Relaxed structures: Fd-3m La2Hf2O7(110) on F-43m ErNiSb(110)

1 cell of La2Hf2O7(110) on 3 of ErNiSb(110), with [1-10] along [1-1-2]; the film is strained by +0.9% and +0.9% in the plane and −0.5% along its normal. The learned potential PET-MAD placed the film on the substrate, for up to three pairs of terminations. DFT then relaxed up to 6 Å on each side of the interface, with the rest of the substrate held and the rest of the film rigid, and the same atoms of each slab alone.

The interface (30 Er, 20 Hf, 20 La, 30 Ni, 70 O and 30 Sb atoms), relaxed in r2SCAN+rVV10:
200
Lattice="4.4206 6.2516 0 -8.8411 6.2516 0 0 0 56" pbc="T T F"
Er -2.213 3.178 7.138
Er 2.207 3.178 7.138
Sb -6.631 6.313 7.083
Sb -2.211 6.313 7.083
Sb 2.21 6.313 7.083
Er -2.213 9.43 7.138
Ni -0.004 1.495 7.335
Ni -4.424 7.746 7.335
Ni -0.004 7.746 7.335
Er 0 0.001 9.409
Sb -4.423 3.139 9.385
Sb -0.002 3.139 9.385
Ni -2.211 4.662 9.404
Ni 2.21 4.663 9.404
Er -4.42 6.253 9.409
Er 0 6.253 9.409
Sb -4.423 9.39 9.385
Ni -2.211 10.914 9.404
Ni 0 1.563 11.649
Er -2.21 3.126 11.649
Er 2.21 3.126 11.649
Sb -6.631 6.252 11.649
Sb -2.21 6.252 11.649
Sb 2.21 6.252 11.649
Ni -4.421 7.814 11.649
Ni 0 7.815 11.649
Er -2.21 9.377 11.649
Er 0 0 13.859
Sb -4.421 3.126 13.859
Sb 0 3.126 13.859
Ni -6.631 4.689 13.859
Ni -2.21 4.689 13.859
Ni 2.21 4.689 13.859
Er -4.421 6.252 13.859
Er 0 6.252 13.859
Sb -4.421 9.377 13.859
Ni 0 1.563 16.069
Er -2.21 3.126 16.069
Er 2.21 3.126 16.069
Sb -6.631 6.252 16.069
Sb -2.21 6.252 16.069
Sb 2.21 6.252 16.069
Ni -4.421 7.814 16.069
Ni 0 7.815 16.069
Er -2.21 9.377 16.069
Er 0 0 18.279
Sb -4.421 3.126 18.279
Sb 0 3.126 18.279
Ni -6.631 4.689 18.279
Ni -2.21 4.689 18.279
Ni 2.21 4.689 18.279
Er -4.421 6.252 18.279
Er 0 6.252 18.279
Sb -4.421 9.377 18.279
Ni 0 1.563 20.49
Er -2.21 3.126 20.49
Er 2.21 3.126 20.49
Sb -6.631 6.252 20.49
Sb -2.21 6.252 20.49
Sb 2.21 6.252 20.49
Ni -4.421 7.814 20.49
Ni 0 7.815 20.49
Er -2.21 9.377 20.49
Sb 0.007 3.115 22.684
Ni -2.224 4.686 22.684
Ni 2.215 4.686 22.667
Er -4.427 6.245 22.729
Er -0.012 6.239 22.696
Sb -4.393 9.365 22.694
Sb -0.033 9.367 22.702
Ni -2.204 10.926 22.718
Er -4.405 12.489 22.67
Ni -0.003 1.533 24.813
Sb 2.229 6.215 24.825
Er -2.277 3.093 24.859
Ni -4.402 7.747 24.942
Ni -0.012 7.734 24.909
Er -6.538 9.37 24.88
Sb -6.674 6.272 24.968
Sb -2.204 6.269 24.961
Er -2.224 9.386 24.992
Sb 0.024 3.225 26.788
Ni -2.255 4.629 26.934
Ni -2.238 10.901 27.002
Ni 2.217 4.581 27.121
Er -4.439 6.255 27.125
Er 0.032 6.326 27.244
Er -0.103 0.113 27.259
Sb -4.43 3.191 27.284
Sb -4.46 9.405 27.381
O 2.125 6.435 27.837
O -0.112 0.56 29.451
La -0.36 3.213 29.738
Hf 2.274 6.349 29.794
O 0.24 5.783 29.936
O -2.365 1.984 30.229
O -1.871 4.431 31.282
La -5.349 9.14 31.337
O 1.125 2.434 31.441
La -7.668 6.177 31.401
O 2.908 5.471 31.511
O -5.276 6.768 31.487
Hf -0.947 6.233 31.598
O -0.604 8.232 31.573
O -3.362 10.173 31.579
Hf -3.288 3.005 31.713
O 0.256 5.629 33.015
O -2.389 6.724 32.985
O -2.318 2.026 33.104
O -4.231 4.14 33.098
Hf -4.436 6.233 33.277
La -2.166 9.32 33.268
Hf 2.329 6.115 33.422
La 0.244 2.977 33.488
O -0.138 0.416 33.693
O -4.587 8.259 33.7
O 2.426 4.14 33.842
O -6.367 5.691 33.77
La -3.285 3.084 35.322
O -1.051 3.837 35.271
O -3.657 5.714 35.26
Hf -7.666 6.136 35.282
La -1.127 6.185 35.298
O 1.561 6.659 35.257
O -7.276 8.217 35.285
O -1.051 8.513 35.274
Hf -5.438 9.286 35.294
O -3.677 10.366 35.31
O -0.15 0.413 36.825
O 2.458 4.108 36.825
O -6.376 5.669 36.824
O -4.566 8.227 36.827
La 0.052 3.041 37.164
Hf -4.37 6.169 37.166
Hf 2.263 6.167 37.164
La -2.158 9.293 37.166
O -2.356 1.975 37.505
O -4.169 4.111 37.507
O 0.254 5.669 37.504
O -2.361 6.665 37.507
O 1.164 2.255 39.053
Hf -3.263 3.042 39.054
O -1.452 4.106 39.057
O 2.974 5.666 39.054
La -7.685 6.167 39.054
Hf -1.052 6.167 39.053
O -5.084 6.67 39.053
O -0.652 8.228 39.052
La -5.474 9.293 39.054
O -3.27 10.08 39.054
O -2.356 1.976 40.604
O -4.173 4.108 40.602
O 0.255 5.669 40.601
O -2.36 6.665 40.603
La 0.052 3.041 40.943
Hf -4.368 6.167 40.941
Hf 2.261 6.169 40.943
La -2.158 9.292 40.941
O -0.151 0.414 41.284
O 2.462 4.111 41.284
O -6.377 5.669 41.281
O -4.566 8.227 41.282
La -3.264 3.042 42.831
O -1.06 3.828 42.831
O -3.657 5.666 42.831
Hf -7.683 6.167 42.83
La -1.054 6.167 42.831
O 1.547 6.67 42.83
O -7.283 8.228 42.829
O -1.046 8.506 42.831
Hf -5.473 9.293 42.831
O -3.663 10.358 42.835
O -6.372 5.662 44.346
O -4.563 8.227 44.348
O -0.151 0.443 44.355
O 2.435 4.1 44.356
La 0.163 2.957 44.62
Hf 2.328 6.121 44.629
Hf -4.434 6.213 44.847
La -2.154 9.297 44.889
O -2.304 1.974 45.003
O 0.274 5.623 45.004
O -4.172 4.147 45.199
O -2.398 6.66 45.202
Hf -3.174 2.873 46.509
O 2.957 5.679 46.52
Hf -0.866 6.147 46.507
O -0.544 8.156 46.54
O 0.971 2.392 46.646
O -5.342 6.857 46.601
O -3.387 10.164 46.566
La -7.662 6.183 46.7
La -5.479 9.268 46.687
O -1.586 4.204 46.796
O -2.413 1.909 48.111
O 0.294 5.738 48.112
Hf 2.4 6.077 48.329
La -0.063 3.157 48.45
O -0.131 0.55 48.665
O 2.32 4.043 48.657

The strained slab of Fd-3m La2Hf2O7(110) alone (20 Hf, 20 La and 70 O atoms), relaxed in r2SCAN+rVV10:
110
Lattice="4.4206 6.2516 0 -8.8411 6.2516 0 0 0 33.6" pbc="T T F"
O -0.271 0.849 7.191
O 2.183 4.336 7.193
La -0.2 3.438 7.398
Hf 2.261 6.369 7.522
O -2.54 2.204 7.727
O 0.158 6.024 7.724
O -1.711 4.487 9.043
O 0.852 2.673 9.214
La -7.828 6.482 9.16
O -5.482 7.152 9.226
La -5.632 9.584 9.168
O -3.518 10.45 9.24
Hf -3.284 3.152 9.346
O 2.808 5.978 9.33
Hf -0.98 6.416 9.348
O -0.653 8.428 9.307
O -4.29 4.437 10.617
O -2.526 6.935 10.617
O -2.409 2.263 10.848
O 0.152 5.886 10.847
Hf -4.567 6.504 10.943
La -2.256 9.562 10.888
La 0.037 3.248 11.257
Hf 2.204 6.406 11.256
O -0.261 0.694 11.494
O 2.347 4.382 11.495
O -6.482 5.911 11.487
O -4.649 8.507 11.486
O 1.446 2.251 13.016
La -3.439 3.402 13.033
O -1.211 4.131 13.031
O -3.793 5.958 12.97
Hf -7.763 6.405 13.019
La -1.264 6.476 13.034
O 1.404 6.971 13.029
O -1.198 8.811 12.959
Hf -5.541 9.55 13.02
O -3.815 10.661 13.071
O -0.266 0.692 14.562
O 2.342 4.386 14.562
O -6.491 5.947 14.561
O -4.681 8.505 14.563
La -0.064 3.319 14.901
Hf -4.486 6.447 14.902
Hf 2.147 6.445 14.901
La -2.274 9.571 14.902
O -2.472 2.253 15.241
O -4.285 4.389 15.243
O 0.138 5.947 15.24
O -2.477 6.944 15.243
O 1.048 2.533 16.79
Hf -3.379 3.32 16.791
O -1.568 4.385 16.794
O 2.859 5.944 16.79
La -7.801 6.445 16.79
Hf -1.168 6.445 16.79
O -5.2 6.948 16.789
O -0.767 8.506 16.788
La -5.59 9.572 16.79
O -3.386 10.358 16.791
O -2.471 2.254 18.34
O -4.288 4.386 18.339
O 0.139 5.947 18.338
O -2.476 6.943 18.339
La -0.063 3.319 18.679
Hf -4.484 6.445 18.678
Hf 2.145 6.447 18.679
La -2.274 9.57 18.678
O -0.266 0.692 19.02
O 2.346 4.389 19.021
O -6.493 5.947 19.017
O -4.682 8.505 19.018
O 1.443 2.254 20.565
La -3.38 3.32 20.567
O -1.175 4.106 20.568
O -3.772 5.944 20.568
Hf -7.798 6.445 20.567
La -1.17 6.445 20.567
O 1.431 6.948 20.567
O -1.162 8.784 20.567
Hf -5.589 9.571 20.568
O -3.778 10.636 20.571
O -0.267 0.721 22.091
O 2.32 4.378 22.093
O -6.487 5.941 22.082
O -4.679 8.505 22.085
La 0.048 3.235 22.356
Hf 2.212 6.399 22.365
Hf -4.55 6.492 22.584
La -2.27 9.575 22.626
O -2.42 2.252 22.739
O 0.159 5.901 22.741
O -4.288 4.425 22.935
O -2.514 6.938 22.938
Hf -3.29 3.151 24.246
Hf -0.982 6.425 24.243
O 2.841 5.957 24.257
O -5.457 7.135 24.338
O -0.66 8.434 24.277
O -3.503 10.442 24.302
O 0.855 2.67 24.382
La -7.778 6.461 24.437
La -5.594 9.546 24.423
O -1.701 4.482 24.533
O -2.528 2.187 25.848
O 0.178 6.016 25.848
Hf 2.284 6.355 26.065
La -0.179 3.435 26.186
O -0.247 0.828 26.402
O 2.205 4.321 26.393
